Relaxed crystal structures

AgNb3VS8 (R3m), relaxed in r2SCAN+rVV10:
{"group": "R3m", "cell": {"a": 3.32, "c": 75.883}, "sites": [["Ag", "3a", 0, 0, 0], ["Nb", "3a", 0, 0, 0.0457], ["Nb", "3a", 0, 0, 0.5357], ["Nb", "3a", 0, 0, 0.6143], ["V", "3a", 0, 0, 0.1228], ["S", "3a", 0, 0, 0.1817], ["S", "3a", 0, 0, 0.223], ["S", "3a", 0, 0, 0.4371], ["S", "3a", 0, 0, 0.4752], ["S", "3a", 0, 0, 0.6913], ["S", "3a", 0, 0, 0.7325], ["S", "3a", 0, 0, 0.9275], ["S", "3a", 0, 0, 0.9683]]}

Sn6Nb5S16 (Cm), relaxed in r2SCAN+rVV10:
{"group": "Cm", "cell": {"a": 5.759, "b": 16.724, "c": 11.756, "beta": 89.9}, "sites": [["Nb", "2a", 0, 0, 0], ["Nb", "4b", -0.0001, 0.1993, 0.0034], ["Nb", "4b", -0.0012, 0.3998, 0.0011], ["S", "2a", 0.3323, 0, 0.1327], ["S", "4b", 0.3347, 0.2003, 0.1346], ["S", "4b", 0.3312, 0.4011, 0.1344], ["S", "2a", 0.3367, 0, 0.8689], ["S", "4b", 0.3329, 0.2012, 0.8705], ["S", "4b", 0.3329, 0.3998, 0.8688], ["Sn", "2a", 0.1023, 0, 0.3702], ["Sn", "4b", 0.1153, 0.3332, 0.3698], ["S", "2a", 0.5701, 0, 0.4115], ["S", "4b", 0.573, 0.332, 0.4101], ["Sn", "2a", 0.6172, 0, 0.633], ["Sn", "4b", 0.6055, 0.3333, 0.6339], ["S", "2a", 0.0724, 0, 0.5944], ["S", "4b", 0.0707, 0.3354, 0.5921]]}

Bi6Nb5Se16 (Cm), relaxed in r2SCAN+rVV10:
{"group": "Cm", "cell": {"a": 6.022, "b": 17.569, "c": 12.066, "beta": 90.79}, "sites": [["Nb", "2a", 0, 0, 0], ["Nb", "4b", -0.0001, 0.1985, 0.0029], ["Nb", "4b", -0.0007, 0.4009, 0.0009], ["Se", "2a", 0.3366, 0, 0.1371], ["Se", "4b", 0.3402, 0.2006, 0.1373], ["Se", "4b", 0.3357, 0.4003, 0.1394], ["Se", "2a", 0.3318, 0, 0.863], ["Se", "4b", 0.3297, 0.2003, 0.8672], ["Se", "4b", 0.3314, 0.4016, 0.8632], ["Bi", "2a", 0.0216, 0, 0.3379], ["Bi", "4b", 0.0462, 0.3328, 0.363], ["Se", "2a", 0.5663, 0, 0.4084], ["Se", "4b", 0.5773, 0.3328, 0.4061], ["Bi", "2a", 0.6374, 0, 0.6472], ["Bi", "4b", 0.6169, 0.3355, 0.6462], ["Se", "2a", 0.0867, 0, 0.5847], ["Se", "4b", 0.079, 0.3333, 0.6013]]}

Pb6Nb5Se16 (Cm), no spin, relaxed in r2SCAN+rVV10:
{"group": "Cm", "cell": {"a": 6.016, "b": 17.68, "c": 12.601, "beta": 90.02}, "sites": [["Nb", "2a", 0, 0, 0], ["Nb", "4b", -0.0006, 0.1994, 0.0012], ["Nb", "4b", -0.0018, 0.3997, 0.0004], ["Se", "2a", 0.3349, 0, 0.1306], ["Se", "4b", 0.3342, 0.2006, 0.1315], ["Se", "4b", 0.3332, 0.4005, 0.1316], ["Se", "2a", 0.3344, 0, 0.8699], ["Se", "4b", 0.3341, 0.2007, 0.8704], ["Se", "4b", 0.3331, 0.4004, 0.8695], ["Pb", "2a", 0.0793, 0, 0.3693], ["Pb", "4b", 0.09, 0.333, 0.3699], ["Se", "2a", 0.5809, 0, 0.4039], ["Se", "4b", 0.587, 0.3331, 0.4049], ["Pb", "2a", 0.5937, 0, 0.6313], ["Pb", "4b", 0.5834, 0.3337, 0.6317], ["Se", "2a", 0.0887, 0, 0.5959], ["Se", "4b", 0.0833, 0.3336, 0.5971]]}

Pb6Bi3Nb5Se19 (Amm2), relaxed in r2SCAN+rVV10:
{"group": "Amm2", "cell": {"a": 15.64, "b": 17.651, "c": 5.997}, "sites": [["Nb", "2a", 0, 0, 0], ["Nb", "4d", 0, 0.1991, 0.0104], ["Nb", "4d", 0, 0.3998, 0.0069], ["Se", "4c", 0.1037, 0, 0.3388], ["Se", "8f", 0.1051, 0.2011, 0.3449], ["Se", "8f", 0.1059, 0.3994, 0.3408], ["Pb", "4c", 0.2754, 0, 0.1024], ["Pb", "8f", 0.2765, 0.3333, 0.1063], ["Se", "4c", 0.318, 0, 0.5885], ["Se", "8f", 0.3181, 0.333, 0.6013], ["Bi", "2b", 0.5, 0, 0.5859], ["Bi", "4e", 0.5, 0.3333, 0.591], ["Se", "2b", 0.5, 0, 0.0956], ["Se", "4e", 0.5, 0.3333, 0.098]]}

Pb8BiNb5Se19 (Amm2), no spin, relaxed in r2SCAN+rVV10:
{"group": "Amm2", "cell": {"a": 15.629, "b": 17.801, "c": 6.018}, "sites": [["Nb", "2a", 0, 0, 0], ["Nb", "4d", 0, 0.1993, 0.0099], ["Nb", "4d", 0, 0.4, 0.0062], ["Se", "4c", 0.1043, 0, 0.3368], ["Se", "8f", 0.1048, 0.2009, 0.3459], ["Se", "8f", 0.1055, 0.3995, 0.3401], ["Pb", "4c", 0.2934, 0, 0.1081], ["Pb", "8f", 0.2928, 0.332, 0.1063], ["Se", "4c", 0.3173, 0, 0.6002], ["Se", "8f", 0.3137, 0.3334, 0.6013], ["Bi", "2b", 0.5, 0, 0.6034], ["Pb", "4e", 0.5, 0.3321, 0.6022], ["Se", "2b", 0.5, 0, 0.1014], ["Se", "4e", 0.5, 0.3365, 0.1011]]}

Pb9Nb5Se19 (Amm2), no spin, relaxed in r2SCAN+rVV10:
{"group": "Amm2", "cell": {"a": 15.569, "b": 17.781, "c": 6.028}, "sites": [["Nb", "2a", 0, 0, 0], ["Nb", "4d", 0, 0.1993, 0.0088], ["Nb", "4d", 0, 0.4, 0.0045], ["Se", "4c", 0.1047, 0, 0.3362], ["Se", "8f", 0.1053, 0.2009, 0.3442], ["Se", "8f", 0.1058, 0.3995, 0.3388], ["Pb", "4c", 0.2953, 0, 0.105], ["Pb", "8f", 0.2942, 0.3332, 0.1036], ["Se", "4c", 0.314, 0, 0.5989], ["Se", "8f", 0.3146, 0.3333, 0.5992], ["Pb", "2b", 0.5, 0, 0.599], ["Pb", "4e", 0.5, 0.3332, 0.5997], ["Se", "2b", 0.5, 0, 0.0979], ["Se", "4e", 0.5, 0.3333, 0.0993]]}

Sn9Nb5Se19 (Amm2), no spin, relaxed in r2SCAN+rVV10:
{"group": "Amm2", "cell": {"a": 15.268, "b": 17.467, "c": 5.972}, "sites": [["Nb", "2a", 0, 0, 0], ["Nb", "4d", 0, 0.2002, 0.0092], ["Nb", "4d", 0, 0.3986, 0.0035], ["Se", "4c", 0.107, 0, 0.3365], ["Se", "8f", 0.1089, 0.2012, 0.3423], ["Se", "8f", 0.1085, 0.3991, 0.3382], ["Sn", "4c", 0.2939, 0, 0.1648], ["Sn", "8f", 0.2899, 0.3347, 0.1701], ["Se", "4c", 0.3176, 0, 0.6246], ["Se", "8f", 0.3191, 0.3333, 0.6259], ["Sn", "2b", 0.5, 0, 0.6341], ["Sn", "4e", 0.5, 0.3329, 0.6312], ["Se", "2b", 0.5, 0, 0.1213], ["Se", "4e", 0.5, 0.3335, 0.1258]]}

Pd3AuNb2Te12 (Pm), relaxed in r2SCAN+rVV10:
{"group": "Pm", "cell": {"a": 20.777, "b": 3.943, "c": 8.881, "beta": 140.19}, "sites": [["Nb", "1a", 0.0705, 0, 0.031], ["Nb", "1b", 0.9299, 0.5, 0.9671], ["Au", "1b", 0.2609, 0.5, 0.0553], ["Pd", "1a", 0.7408, 0, 0.9424], ["Pd", "1a", 0.421, 0, 0.015], ["Pd", "1b", 0.5805, 0.5, 0.9745], ["Te", "1b", 0.1353, 0.5, 0.3497], ["Te", "1a", 0.8624, 0, 0.6479], ["Te", "1a", 0.2773, 0, 0.3053], ["Te", "1b", 0.7238, 0.5, 0.7041], ["Te", "1b", 0.4537, 0.5, 0.2802], ["Te", "1a", 0.5534, 0, 0.7178], ["Te", "1a", 0.605, 0, 0.2259], ["Te", "1b", 0.396, 0.5, 0.7615], ["Te", "1b", 0.7656, 0.5, 0.1882], ["Te", "1a", 0.2351, 0, 0.7948], ["Te", "1a", 0.9359, 0, 0.2116], ["Te", "1b", 0.0601, 0.5, 0.7807]]}

Pd3AuNb2Te12 (C2/m), relaxed in r2SCAN+rVV10:
{"group": "C2/m", "cell": {"a": 13.578, "b": 3.76, "c": 20.451, "beta": 110.66}, "sites": [["Pd", "2a", 0, 0, 0], ["Au", "2c", 0, 0, 0.5], ["Pd", "4i", 0.2135, 0, 0.4041], ["Nb", "4i", 0.6142, 0, 0.2018], ["Te", "4i", 0.961, 0, 0.1203], ["Te", "4i", 0.6428, 0, 0.0661], ["Te", "4i", 0.2743, 0, 0.2061], ["Te", "4i", 0.0493, 0, 0.2844], ["Te", "4i", 0.7851, 0, 0.3375], ["Te", "4i", 0.3733, 0, 0.5281]]}

Pd3AuNb2Te12 (C2/m), relaxed in r2SCAN+rVV10:
{"group": "C2/m", "cell": {"a": 14.13, "b": 3.816, "c": 17.941, "beta": 88.28}, "sites": [["Au", "2a", 0, 0, 0], ["Pd", "2c", 0, 0, 0.5], ["Pd", "4i", 0.1838, 0, 0.4109], ["Nb", "4i", 0.5893, 0, 0.2083], ["Te", "4i", 0.9539, 0, 0.1645], ["Te", "4i", 0.6234, 0, 0.0459], ["Te", "4i", 0.2315, 0, 0.1652], ["Te", "4i", 0.029, 0, 0.3186], ["Te", "4i", 0.74, 0, 0.3162], ["Te", "4i", 0.3674, 0, 0.4848]]}
